Relaxed structures from a DFT study of an interstitial O2 molecule in amorphous In-Ga-Zn oxide (In:Ga:Zn = 1:1:2)

They can include metastable forms and reference structures, such as a clean host or a free molecule. Learned potentials proposed many of the starting structures, and made any amorphous part.

A periodic cell (Ga18In18O92Zn36, net moment 2 μB), relaxed in r2SCAN:
164
Lattice="12.6079 0 0 0 12.6079 0 0 0 12.6079" pbc="T T T"
O 3.375 12.072 -0.001
O 9.864 0.134 0.104
Zn 7.806 3.652 0.103
O 1.708 6.074 0.115
O 5.112 9.838 0.105
O 11.009 9.665 0.167
Zn 5.394 11.997 0.195
O 11.664 6.889 0.295
O 8.185 9.329 0.331
In 9.806 7.879 0.648
O 1.491 10.355 0.68
O 2.559 3.22 0.816
O 7.271 11.984 0.773
Zn 11.697 0.444 0.925
O 7.683 5.527 0.892
Ga 6.166 6.511 0.937
In 2.584 1.074 1.01
Zn 3.006 6.727 1.343
Ga 12.425 9.963 1.317
Zn 3.466 10.267 1.305
Ga 8.5 0.663 1.354
Ga 10.707 3.811 1.436
O 12.509 4.4 1.427
Ga 0.305 6.191 1.403
Zn 6.713 10.032 1.454
O 8.116 2.426 1.558
O 4.58 1.487 1.706
O 4.613 5.754 1.678
O 11.276 2.11 1.82
In 4.587 3.616 1.802
O 11.94 11.515 2.14
O 6.242 7.902 2.158
O 3.309 8.443 2.334
O 9.903 4.883 2.633
O 9.57 8.061 2.646
O 12.475 8.629 2.56
O 4.679 11.185 2.623
In 1.049 3.209 2.699
O 1.399 1.157 2.755
Zn 8.011 4.979 2.757
O 1.554 6.341 2.795
O 9.378 0.203 2.9
Ga 4.899 0.349 3.158
O 6.226 3.906 3.234
Ga 4.745 7.731 3.29
O 7.33 10.279 3.341
Zn 7.363 2.292 3.414
Zn 1.59 8.305 3.392
O 3.021 3.624 3.508
O 6.6 0.596 3.739
In 7.747 8.295 3.735
In 10.567 1.714 3.776
Ga 10.963 8.335 3.814
Ga 12.153 11.294 3.945
Zn 8.135 11.909 4.01
O 12.075 3.389 4.139
Zn 10.885 5.005 4.242
Zn 2.604 5.395 4.177
O 7.534 6.221 4.259
O 8.914 2.808 4.426
Zn 5.6 10.622 4.362
Ga 1.738 0.457 4.485
O 3.614 0.653 4.455
O 11.649 6.772 4.463
O 1.339 11.251 4.519
O 4.29 6.392 4.579
O 11.851 0.326 4.7
O 5.508 8.701 4.661
O 11.224 9.926 4.74
In 5.911 4.99 5.009
Zn 3.577 2.451 5.182
O 1.742 8.332 5.278
O 9.192 8.286 5.282
O 1.609 1.893 5.786
O 1.407 5.017 5.754
O 8.961 11.79 5.793
In 8.818 6.406 6.034
In 0.454 6.884 5.965
O 5.729 11.613 5.988
In 0.006 3.246 6.118
O 4.583 3.82 6.14
O 10.2 4.842 6.082
Zn 9.762 9.988 6.115
Zn 1.869 10.141 6.095
Zn 10.714 0.006 6.278
In 4.505 7.969 6.381
O 10.782 1.955 6.516
In 8.849 3.123 6.473
O 7.276 4.914 6.667
Zn 7.317 12.532 6.703
O 3.738 9.85 6.803
Zn 3.088 4.869 6.899
O 7.311 1.82 7
Ga 4.239 11.977 6.994
O 4.162 1.268 7.162
O 2.243 11.976 7.277
O 3.179 6.734 7.436
O 6.4 7.845 7.383
Zn 5.602 2.51 7.461
O 11.811 6.982 7.591
O 11.141 11.391 7.741
In 2.216 1.477 7.899
Zn 7.254 9.414 8.048
O 9.266 9.482 7.966
O 12.177 3.787 8.065
Zn 10.645 5.138 8.149
O 1.208 9.585 8.086
O 9.056 6.531 8.168
O 2.48 3.674 8.295
O 7.585 11.363 8.33
O 9.385 3.466 8.526
In 7.001 6.095 8.453
In 10.965 1.94 8.632
Zn 10.287 7.981 8.566
Zn 0.496 7.955 8.705
In 0.432 11.497 8.701
O 0.343 1.019 8.803
In 3.184 9.993 8.844
Ga 9.469 11.296 8.78
O 4.616 11.546 8.82
Zn 0.936 4.563 9.145
O 9.582 0.482 9.258
O 5.174 5.704 9.282
O 5.722 2.914 9.426
Zn 7.776 3.182 9.496
In 3.295 6.522 9.541
Zn 3.814 3.235 9.704
O 1.194 6.42 9.734
Zn 6.347 11.55 9.747
O 11.615 8.396 9.984
O 3.923 8.458 10.023
O 2.748 1.643 10.116
O 6.587 9.47 10.134
O 11.029 5.336 10.177
O 2.265 11.343 10.184
O 7.467 5.061 10.336
Zn 3.769 0.03 10.378
O 9.495 10.492 10.547
Zn 0.763 1.645 10.711
O 11.28 2.095 10.756
O 12.41 11.213 10.76
O 3.508 4.794 10.936
O 5.629 0.181 11.036
O 0.715 3.747 11.046
Ga 5.613 5.095 11.004
Zn 9.18 5.59 11.042
Zn 12.116 6.767 11.022
Zn 8.198 8.935 10.963
Ga 11.207 9.891 10.956
Zn 9.518 1.113 11.075
Zn 6.058 2.017 11.229
O 7.999 2.309 11.237
Ga 11.423 3.844 11.184
O 9.297 7.445 11.295
Ga 5.293 8.718 11.252
O 1.408 8.571 11.382
O 5.608 6.921 11.825
Ga 1.43 11.485 11.819
O 2.423 8.387 12.009
Ga 2.105 4.405 12.088
O 5.698 3.713 12.321
O 0.815 0.596 12.416
O 10.035 4.167 12.37
Zn 9.056 10.999 12.576

A periodic cell (Ga18In18O92Zn36, net moment 2 μB), relaxed in HSE06:
164
Lattice="12.6079 0 0 0 12.6079 0 0 0 12.6079" pbc="T T T"
O 3.373 12.086 0.015
O 9.858 0.153 0.099
Zn 7.754 3.625 0.116
O 1.735 6.052 0.126
O 5.122 9.838 0.107
O 11.044 9.676 0.158
Zn 5.392 11.982 0.17
O 11.688 6.898 0.307
O 8.221 9.343 0.346
In 9.852 7.917 0.66
O 1.503 10.358 0.672
O 2.568 3.211 0.799
O 7.27 11.979 0.765
Zn 11.696 0.452 0.923
O 7.654 5.494 0.897
Ga 6.155 6.494 0.948
In 2.583 1.084 1.011
Ga 8.492 0.656 1.349
Ga 12.444 9.986 1.318
Zn 3.477 10.268 1.322
Ga 10.71 3.81 1.435
O 12.513 4.385 1.445
Ga 0.326 6.162 1.382
Zn 3.012 6.708 1.377
Zn 6.736 10.037 1.452
O 8.093 2.408 1.563
O 4.564 1.496 1.727
O 4.611 5.718 1.665
O 11.268 2.111 1.827
In 4.573 3.606 1.81
O 11.958 11.53 2.142
O 6.235 7.878 2.173
O 3.315 8.434 2.353
O 9.893 4.853 2.638
O 9.577 8.057 2.646
O 12.474 8.673 2.576
O 4.665 11.188 2.646
In 1.033 3.195 2.712
O 1.408 1.161 2.756
Zn 8.003 4.969 2.757
O 1.537 6.353 2.794
O 9.371 0.195 2.886
Ga 4.894 0.348 3.162
O 6.208 3.887 3.249
Ga 4.749 7.74 3.314
O 7.326 10.256 3.346
Zn 7.356 2.278 3.425
Zn 1.586 8.307 3.397
O 2.987 3.633 3.495
O 6.594 0.577 3.735
In 7.754 8.278 3.721
In 10.554 1.704 3.762
Ga 10.974 8.345 3.801
Ga 12.139 11.299 3.948
Zn 8.136 11.897 3.998
O 12.073 3.381 4.151
Zn 10.877 4.995 4.241
Zn 2.596 5.405 4.174
O 7.522 6.213 4.253
O 8.917 2.776 4.434
Zn 5.601 10.614 4.371
Ga 1.748 0.454 4.482
O 3.612 0.666 4.454
O 11.623 6.774 4.456
O 1.315 11.266 4.541
O 4.294 6.387 4.57
O 11.811 0.324 4.693
O 5.506 8.694 4.685
O 11.193 9.934 4.727
In 5.901 4.99 5.001
Zn 3.554 2.467 5.162
O 1.682 8.334 5.285
O 9.149 8.274 5.288
O 1.6 1.885 5.785
O 1.4 5.027 5.752
O 8.949 11.788 5.79
In 0.423 6.869 5.944
In 8.788 6.398 6.03
O 5.711 11.616 5.994
In 0.005 3.23 6.119
O 4.573 3.82 6.118
O 10.163 4.846 6.071
Zn 9.725 9.98 6.094
Zn 1.86 10.129 6.111
Zn 10.703 0.002 6.282
In 4.54 7.982 6.414
O 10.788 1.953 6.53
In 8.857 3.108 6.468
O 7.249 4.93 6.664
Zn 7.31 12.527 6.706
O 3.726 9.833 6.819
Zn 3.086 4.877 6.894
O 7.311 1.824 6.97
Ga 4.232 11.981 7.007
O 4.158 1.265 7.179
O 2.25 11.98 7.288
Zn 5.604 2.51 7.436
O 3.232 6.732 7.436
O 6.41 7.852 7.411
O 11.823 6.991 7.581
O 11.154 11.413 7.759
In 2.219 1.48 7.894
O 12.175 3.794 8.047
O 9.284 9.496 7.964
Zn 10.622 5.127 8.141
Zn 7.282 9.412 8.071
O 1.21 9.601 8.111
O 9.047 6.537 8.153
O 2.473 3.672 8.277
O 7.599 11.367 8.341
O 9.384 3.456 8.509
In 7.002 6.093 8.451
Zn 10.302 7.982 8.522
In 10.972 1.94 8.629
Zn 0.497 7.959 8.707
In 0.441 11.51 8.706
O 0.355 1.025 8.796
Ga 9.483 11.305 8.781
O 4.617 11.529 8.819
In 3.18 9.995 8.852
Zn 0.935 4.572 9.134
O 9.595 0.488 9.259
O 5.188 5.729 9.298
O 5.725 2.928 9.4
Zn 7.781 3.206 9.5
In 3.309 6.533 9.533
Zn 3.814 3.249 9.681
O 1.218 6.428 9.716
Zn 6.343 11.528 9.745
O 11.609 8.403 9.978
O 3.923 8.466 10.029
O 2.758 1.651 10.099
O 11.024 5.332 10.171
O 6.606 9.454 10.157
O 2.281 11.347 10.191
O 7.473 5.076 10.333
Zn 3.775 0.038 10.356
O 9.513 10.494 10.548
Zn 0.776 1.653 10.703
O 11.289 2.108 10.737
O 12.435 11.21 10.753
O 3.51 4.8 10.916
Ga 11.225 9.902 10.947
O 5.628 0.179 11.025
O 0.72 3.756 11.042
Ga 5.619 5.104 11.005
Zn 12.066 6.778 11.011
Zn 8.224 8.932 10.99
Zn 9.526 1.137 11.068
Zn 9.176 5.583 11.086
Zn 6.059 2.019 11.184
O 7.996 2.319 11.231
Ga 11.434 3.849 11.172
O 9.312 7.434 11.343
Ga 5.296 8.711 11.256
O 1.438 8.565 11.396
O 5.613 6.923 11.839
Ga 1.451 11.498 11.822
O 2.424 8.378 12.029
Ga 2.124 4.398 12.074
O 5.682 3.707 12.297
O 0.824 0.602 12.412
O 10.063 4.164 12.368
Zn 9.066 11.016 12.559

A periodic cell (Ga18In18O92Zn36, charge -1, net moment 1 μB), relaxed in r2SCAN:
164
Lattice="12.6079 0 0 0 12.6079 0 0 0 12.6079" pbc="T T T"
O 1.543 6.047 0.034
Zn 9.105 10.99 0.003
O 3.35 12.027 0.033
O 9.874 0.14 0.123
Zn 7.804 3.67 0.102
O 5.172 9.879 0.126
O 10.988 9.672 0.198
Zn 5.39 11.968 0.184
O 11.626 6.889 0.349
O 8.204 9.344 0.392
O 1.483 10.227 0.61
In 9.788 7.868 0.662
O 2.521 3.212 0.813
O 7.273 12.006 0.779
Zn 11.712 0.43 0.931
O 7.637 5.537 0.903
Ga 6.111 6.518 0.932
In 2.576 1.059 1.008
Zn 2.956 6.931 1.086
Ga 12.434 9.934 1.316
Zn 3.477 10.224 1.286
Ga 8.5 0.667 1.366
Ga 10.659 3.778 1.445
Ga 0.269 6.165 1.436
O 12.46 4.38 1.468
Zn 6.721 10.058 1.477
O 8.166 2.447 1.564
O 4.494 5.808 1.592
O 4.556 1.517 1.71
O 11.27 2.088 1.836
In 4.53 3.662 1.796
O 11.985 11.504 2.139
O 6.214 7.878 2.184
O 3.292 8.494 2.393
O 9.867 4.854 2.649
O 12.448 8.655 2.611
O 4.673 11.199 2.633
In 1.014 3.183 2.705
O 1.572 6.374 2.733
O 9.541 8.036 2.671
O 1.388 1.14 2.757
Zn 7.983 5.03 2.758
O 9.367 0.181 2.912
Ga 4.894 0.363 3.147
O 6.192 3.94 3.214
Ga 4.703 7.712 3.298
Zn 7.35 2.336 3.393
Zn 1.58 8.298 3.397
O 7.314 10.283 3.365
O 2.986 3.622 3.506
O 6.594 0.633 3.724
In 10.545 1.698 3.791
In 7.717 8.294 3.76
Ga 10.936 8.334 3.834
Ga 12.138 11.275 3.949
Zn 8.101 11.926 4.037
Zn 2.578 5.42 4.12
O 12.043 3.373 4.155
Zn 10.848 4.991 4.254
O 7.53 6.219 4.294
O 3.605 0.653 4.448
Zn 5.564 10.61 4.361
Ga 1.732 0.444 4.488
O 8.892 2.782 4.456
O 11.62 6.758 4.468
O 1.323 11.244 4.528
O 4.278 6.365 4.567
O 11.828 0.308 4.708
O 5.496 8.682 4.675
O 11.194 9.928 4.763
In 5.903 4.992 5.022
Zn 3.561 2.451 5.17
O 1.683 8.323 5.29
O 9.17 8.289 5.309
O 1.39 5.013 5.73
O 1.596 1.886 5.784
O 8.944 11.772 5.813
In 0.418 6.868 5.98
O 5.727 11.618 5.98
In 12.604 3.24 6.125
O 4.587 3.796 6.134
O 10.185 4.843 6.104
In 8.809 6.418 6.081
Zn 1.842 10.123 6.097
Zn 9.753 9.97 6.17
Zn 10.69 12.604 6.287
In 4.54 7.993 6.434
O 10.772 1.945 6.536
In 8.842 3.124 6.499
O 7.273 4.901 6.686
Zn 7.312 12.51 6.74
O 3.717 9.872 6.784
Zn 3.081 4.863 6.862
O 7.32 1.802 7.037
Ga 4.226 11.957 6.986
O 4.15 1.251 7.15
O 2.215 11.98 7.281
O 3.213 6.711 7.404
O 6.457 7.823 7.386
Zn 5.595 2.481 7.461
O 11.788 6.978 7.616
O 11.123 11.383 7.751
In 2.212 1.475 7.902
O 9.284 9.445 8.03
O 12.174 3.782 8.071
Zn 7.265 9.381 8.15
O 1.184 9.583 8.083
Zn 10.667 5.147 8.183
O 9.057 6.506 8.22
O 2.486 3.667 8.271
O 7.59 11.346 8.362
In 6.995 6.068 8.482
O 9.389 3.467 8.557
In 10.959 1.935 8.652
Zn 10.275 7.942 8.714
Zn 0.483 7.954 8.725
In 0.417 11.498 8.703
O 0.336 1.02 8.817
Ga 9.471 11.278 8.823
O 4.607 11.55 8.811
In 3.149 9.997 8.851
Zn 0.949 4.542 9.144
O 9.585 0.47 9.285
O 5.164 5.624 9.274
O 5.723 2.873 9.425
Zn 7.767 3.167 9.513
In 3.316 6.548 9.523
Zn 3.825 3.27 9.692
O 1.231 6.401 9.687
O 4.166 8.431 9.688
Zn 6.325 11.524 9.772
O 2.753 1.669 10.113
O 11.674 8.336 10.076
O 11.097 5.38 10.224
O 6.552 9.511 10.198
O 2.264 11.385 10.164
Zn 3.771 0.055 10.338
O 7.481 5.047 10.362
O 9.511 10.474 10.582
Zn 0.764 1.627 10.724
O 11.268 2.1 10.775
O 12.419 11.173 10.756
O 5.603 0.185 11.045
O 0.717 3.712 11.032
O 3.499 4.811 10.951
Ga 5.615 5.109 11.025
Zn 9.224 5.622 11.004
Zn 8.125 8.954 11.042
Ga 11.22 9.851 10.986
Zn 9.512 1.116 11.097
Zn 12.385 6.754 11.148
Zn 6.04 2.018 11.25
Ga 11.424 3.855 11.193
O 7.983 2.297 11.259
O 9.251 7.474 11.296
Ga 5.145 8.719 11.26
O 2.038 8.45 11.376
O 5.653 6.933 11.792
Ga 1.448 11.424 11.813
Ga 2.088 4.4 12.083
O 3.138 8.209 12.084
O 5.686 3.716 12.33
O 0.818 0.554 12.413
O 10.02 4.164 12.373

A periodic cell (Ga18In18O92Zn36, charge -1, net moment 1 μB), relaxed in HSE06:
164
Lattice="12.6079 0 0 0 12.6079 0 0 0 12.6079" pbc="T T T"
O 1.567 6.018 0.043
O 3.353 12.049 0.043
O 9.868 0.159 0.118
Zn 7.757 3.644 0.116
O 5.181 9.882 0.133
O 11.026 9.681 0.185
Zn 5.385 11.967 0.161
O 11.651 6.896 0.352
O 8.243 9.37 0.411
O 1.498 10.257 0.623
In 9.836 7.904 0.671
O 2.53 3.198 0.796
O 7.262 12.009 0.775
Zn 11.712 0.438 0.931
O 7.604 5.497 0.913
Ga 6.096 6.493 0.948
In 2.575 1.066 1.012
Zn 2.963 6.916 1.108
Ga 12.455 9.957 1.319
Zn 3.49 10.227 1.307
Ga 8.489 0.661 1.36
Ga 10.667 3.78 1.442
Ga 0.291 6.142 1.416
O 12.466 4.37 1.491
Zn 6.746 10.079 1.472
O 8.139 2.429 1.568
O 4.486 5.767 1.578
O 4.54 1.524 1.735
O 11.263 2.091 1.841
In 4.516 3.649 1.803
O 11.985 11.515 2.142
O 6.206 7.846 2.202
O 3.3 8.487 2.415
O 12.449 8.69 2.618
In 0.998 3.167 2.718
O 9.858 4.824 2.652
O 1.559 6.39 2.732
O 9.55 8.032 2.667
O 4.657 11.2 2.663
O 1.394 1.14 2.759
Zn 7.977 5.012 2.759
O 9.357 0.175 2.898
Ga 4.889 0.361 3.155
O 6.172 3.916 3.23
Ga 4.706 7.718 3.325
Zn 7.341 2.318 3.406
Zn 1.578 8.304 3.401
O 7.308 10.258 3.37
O 2.951 3.626 3.491
O 6.587 0.613 3.727
In 7.724 8.274 3.739
In 10.53 1.689 3.774
Ga 10.948 8.34 3.818
Ga 12.12 11.281 3.952
Zn 8.101 11.911 4.024
Zn 2.573 5.427 4.107
O 12.042 3.362 4.166
Zn 10.845 4.981 4.251
O 7.52 6.209 4.287
Zn 5.563 10.597 4.373
Ga 1.742 0.441 4.487
O 3.602 0.666 4.452
O 8.895 2.755 4.461
O 11.598 6.759 4.459
O 4.281 6.352 4.554
O 1.296 11.26 4.552
O 11.784 0.306 4.7
O 5.494 8.672 4.702
O 11.165 9.931 4.747
In 5.893 4.991 5.013
Zn 3.538 2.469 5.151
O 1.63 8.327 5.296
O 9.13 8.274 5.308
O 1.386 5.023 5.724
O 1.586 1.878 5.784
O 8.932 11.768 5.809
In 0.394 6.853 5.955
O 5.71 11.619 5.988
In 12.603 3.224 6.125
O 4.577 3.799 6.112
O 10.154 4.844 6.09
In 8.785 6.407 6.07
Zn 9.714 9.962 6.142
Zn 1.834 10.114 6.112
Zn 10.679 12.6 6.292
In 8.85 3.109 6.493
In 4.569 8.01 6.469
O 10.776 1.943 6.551
O 7.25 4.918 6.681
Zn 7.306 12.503 6.744
O 3.707 9.859 6.799
Zn 3.08 4.875 6.856
O 7.32 1.806 7.006
Ga 4.22 11.966 6.998
O 4.147 1.251 7.168
O 2.225 11.986 7.293
Zn 5.599 2.483 7.437
O 3.261 6.713 7.41
O 6.457 7.833 7.421
O 11.808 6.987 7.602
O 11.138 11.406 7.77
In 2.216 1.48 7.898
O 9.3 9.461 8.02
O 12.174 3.789 8.053
O 1.188 9.601 8.106
Zn 10.646 5.135 8.175
O 9.052 6.514 8.198
Zn 7.292 9.381 8.169
O 2.48 3.669 8.253
O 7.604 11.348 8.375
O 9.389 3.459 8.538
In 6.999 6.069 8.477
In 10.965 1.933 8.647
Zn 10.297 7.946 8.651
Zn 0.489 7.96 8.725
In 0.428 11.512 8.708
O 0.347 1.027 8.809
Ga 9.485 11.286 8.823
O 4.61 11.537 8.809
In 3.149 10.005 8.856
Zn 0.949 4.55 9.132
O 9.597 0.475 9.284
O 5.18 5.655 9.291
O 5.728 2.894 9.398
Zn 7.774 3.192 9.515
In 3.329 6.555 9.522
Zn 3.826 3.283 9.67
O 1.25 6.41 9.676
O 4.135 8.447 9.728
Zn 6.32 11.499 9.772
O 2.762 1.676 10.092
O 11.662 8.336 10.062
O 11.095 5.378 10.216
O 6.563 9.491 10.219
O 2.279 11.387 10.172
Zn 3.776 0.064 10.318
O 7.49 5.065 10.353
O 9.531 10.472 10.579
Zn 0.777 1.634 10.716
O 12.444 11.166 10.749
O 11.275 2.111 10.753
O 3.499 4.812 10.928
O 5.605 0.186 11.029
O 0.721 3.717 11.026
Ga 5.627 5.118 11.024
Zn 9.227 5.621 11.041
Ga 11.241 9.853 10.971
Zn 9.519 1.138 11.089
Zn 12.363 6.757 11.129
Zn 8.142 8.957 11.073
Zn 6.045 2.021 11.201
O 7.983 2.308 11.25
Ga 11.434 3.858 11.178
Ga 5.149 8.713 11.277
O 9.246 7.463 11.354
O 2.046 8.437 11.431
O 5.655 6.931 11.811
Ga 1.467 11.437 11.817
Ga 2.108 4.387 12.068
O 3.133 8.202 12.116
O 5.672 3.71 12.301
O 0.826 0.56 12.408
O 10.05 4.161 12.37
Zn 9.138 11.004 12.597

A periodic cell (Ga18In18O92Zn36, charge -2), relaxed in r2SCAN:
164
Lattice="12.6079 0 0 0 12.6079 0 0 0 12.6079" pbc="T T T"
Zn 9.156 11.008 0.008
O 3.366 12.005 0.016
O 9.902 0.171 0.125
Zn 7.818 3.677 0.098
O 1.68 6.116 0.082
O 5.306 9.899 0.128
O 11.014 9.674 0.178
Zn 5.427 11.962 0.171
O 11.709 6.899 0.322
O 8.284 9.358 0.429
O 1.468 10.186 0.546
Zn 3.169 7.142 0.718
In 9.856 7.858 0.69
O 2.534 3.208 0.79
O 7.309 12.022 0.782
Zn 11.739 0.46 0.938
O 7.663 5.506 0.935
Ga 6.157 6.505 0.932
In 2.599 1.05 0.988
Zn 3.509 10.19 1.166
Ga 12.447 9.948 1.308
Ga 8.521 0.689 1.361
Ga 10.715 3.822 1.429
O 12.523 4.383 1.356
Ga 0.361 6.182 1.421
O 4.492 5.856 1.542
Zn 6.778 10.062 1.476
O 8.148 2.456 1.567
O 4.567 1.528 1.696
O 11.294 2.121 1.849
In 4.52 3.691 1.767
O 11.994 11.521 2.128
O 6.219 7.857 2.196
O 3.277 8.435 2.288
O 9.924 4.896 2.633
O 12.443 8.689 2.621
O 4.63 11.2 2.628
O 1.4 1.141 2.739
In 1.002 3.183 2.668
O 9.548 8.036 2.687
Zn 8.025 4.989 2.787
O 9.368 0.21 2.921
O 1.387 6.33 2.914
Ga 4.884 0.358 3.13
O 6.165 3.933 3.208
Ga 4.663 7.65 3.26
Zn 7.317 2.325 3.388
Zn 1.598 8.266 3.359
O 7.289 10.275 3.378
O 2.972 3.626 3.47
O 6.579 0.621 3.733
In 10.532 1.741 3.799
In 7.696 8.278 3.751
Ga 10.944 8.369 3.836
Ga 12.139 11.297 3.943
Zn 8.091 11.921 4.014
O 12.05 3.414 4.141
Zn 2.555 5.402 4.128
Zn 10.855 5.038 4.272
O 7.529 6.199 4.292
Zn 5.51 10.591 4.345
O 3.613 0.692 4.436
O 8.867 2.846 4.418
Ga 1.751 0.447 4.478
O 4.262 6.313 4.54
O 1.317 11.259 4.531
O 11.546 6.814 4.561
O 11.816 0.333 4.69
O 5.39 8.666 4.655
O 11.156 9.971 4.752
In 5.885 4.979 5.02
Zn 3.536 2.497 5.11
O 9.1 8.322 5.322
O 1.678 8.364 5.263
O 1.608 1.898 5.764
O 1.394 5.017 5.774
O 8.925 11.798 5.794
In 0.445 6.89 5.969
O 5.69 11.555 5.999
In 0.014 3.25 6.111
O 4.561 3.775 6.141
O 10.137 4.863 6.101
In 8.764 6.449 6.101
Zn 9.699 9.997 6.147
Zn 1.837 10.133 6.133
Zn 10.681 0.006 6.267
O 10.751 1.963 6.499
In 8.815 3.138 6.481
In 4.548 8.032 6.499
O 7.237 4.905 6.692
Zn 7.265 12.499 6.705
Zn 3.102 4.901 6.913
O 3.676 9.873 6.888
O 7.293 1.799 6.965
Ga 4.205 11.846 7.073
O 4.174 1.149 7.235
O 6.523 7.825 7.313
O 2.158 11.986 7.254
O 3.187 6.748 7.437
Zn 5.571 2.44 7.452
O 11.769 6.986 7.586
O 11.121 11.425 7.748
In 2.228 1.463 7.887
O 9.28 9.477 8.019
O 12.151 3.773 8.051
O 1.178 9.564 8.108
Zn 10.651 5.152 8.154
O 9.024 6.515 8.239
Zn 7.257 9.385 8.185
O 2.489 3.633 8.25
O 7.586 11.374 8.346
O 9.368 3.457 8.537
In 6.933 6.083 8.477
In 10.955 1.936 8.627
Zn 10.277 7.96 8.632
Zn 0.474 7.927 8.719
In 0.439 11.509 8.674
O 0.342 1.044 8.806
Ga 9.467 11.3 8.816
O 4.587 11.459 8.895
In 3.124 9.852 9.033
Zn 0.955 4.494 9.116
O 9.571 0.492 9.282
O 5.098 5.608 9.261
O 5.722 2.866 9.411
Zn 7.75 3.175 9.5
O 4.522 8.387 9.47
O 1.148 6.326 9.644
In 3.265 6.677 9.616
Zn 3.824 3.303 9.687
Zn 6.341 11.546 9.778
O 11.634 8.337 10.042
O 2.766 1.687 10.134
O 2.243 11.419 10.142
O 11.046 5.36 10.195
O 6.67 9.564 10.223
Zn 3.775 0.059 10.33
O 7.453 5.052 10.338
O 9.533 10.499 10.579
Zn 0.781 1.638 10.714
O 12.406 11.2 10.729
O 11.278 2.107 10.756
O 2.313 8.357 10.834
O 5.614 0.209 11.046
O 0.714 3.738 11.044
O 3.485 4.841 10.959
Ga 5.589 5.125 11.011
Zn 9.195 5.619 10.957
Ga 11.238 9.857 10.962
Zn 9.521 1.137 11.092
Zn 12.321 6.741 11.076
Zn 8.199 8.956 11.084
Zn 6.036 2.04 11.25
Ga 11.423 3.859 11.183
Ga 5.221 8.735 11.208
O 7.986 2.315 11.254
O 9.265 7.442 11.36
O 5.714 6.929 11.786
Ga 1.43 11.414 11.786
O 3.343 8.534 11.893
Ga 2.086 4.429 12.095
O 5.681 3.733 12.32
O 0.83 0.555 12.406
O 10.027 4.162 12.37
